Relaxed structures: P-6m2 WC(10-10) on P4/mmm TiAlN2(001) [rock salt (100)]

1 cell of WC(10-10) on 1 of TiAlN2(001), with [1-210] along [100]; the film is strained by +3.2% and +0.6% in the plane and −1.2% along its normal. The learned potential PET-MAD placed the film on the substrate, for up to three pairs of terminations. DFT then relaxed up to 6 Å on each side of the interface, with the rest of the substrate held and the rest of the film rigid, and the same atoms of each slab alone.

The interface (3 Al, 5 C, 6 N, 3 Ti and 5 W atoms), relaxed in r2SCAN+rVV10:
22
Lattice="2.9234 0 0 0 2.9234 0 0 0 38.4" pbc="T T F"
N 1.457 1.462 7.484
Al 2.923 0.003 7.571
N 2.923 0 9.649
Ti 1.461 1.462 9.643
Al 0 0 11.727
N 1.462 1.462 11.727
N 0 0.001 13.764
Ti 1.462 1.463 13.884
N 1.461 1.463 15.863
Al 2.923 0.002 16.102
N 2.922 0.003 17.962
Ti 1.46 1.465 18.512
C 2.919 1.466 20.347
W 1.458 0.004 21.128
C 1.458 1.466 22.802
W 2.919 0.004 23.626
C 2.921 1.466 25.3
W 1.455 0.005 26.125
C 1.454 1.466 27.782
W 2.915 0.006 28.625
C 2.911 1.466 30.327
W 1.448 0.004 31.018

The strained slab of P-6m2 WC(10-10) alone (5 C and 5 W atoms), relaxed in r2SCAN+rVV10:
10
Lattice="2.9234 0 0 0 2.9234 0 0 0 24" pbc="T T F"
C 2.916 1.472 6.761
W 1.453 0.01 7.341
C 1.454 1.472 9.043
W 2.916 0.01 9.853
C 2.917 1.471 11.524
W 1.452 0.011 12.349
C 1.451 1.472 14.006
W 2.911 0.011 14.849
C 2.908 1.472 16.551
W 1.445 0.01 17.242

The interface (3 Al, 5 C, 6 N, 3 Ti and 5 W atoms), relaxed in r2SCAN+rVV10:
22
Lattice="2.9234 0 0 0 2.9234 0 0 0 38.4" pbc="T T F"
N 2.918 2.923 7.51
Ti 1.457 1.46 7.559
Al 0 0 9.566
N 1.46 1.462 9.567
N 0 0 11.646
Ti 1.462 1.462 11.646
N 1.462 1.462 13.733
Al 0 0 13.78
N 0.001 0.001 15.797
Ti 1.462 1.462 15.958
N 1.463 1.463 17.926
Al 0.001 0.001 18.264
C 0.002 0.002 20.26
W 1.463 1.463 20.967
C 1.464 0.002 22.629
W 0.002 1.464 23.454
C 0.003 0.002 25.122
W 1.461 1.464 25.947
C 1.46 0.002 27.604
W 2.921 1.465 28.447
C 2.917 0.002 30.149
W 1.455 1.463 30.84
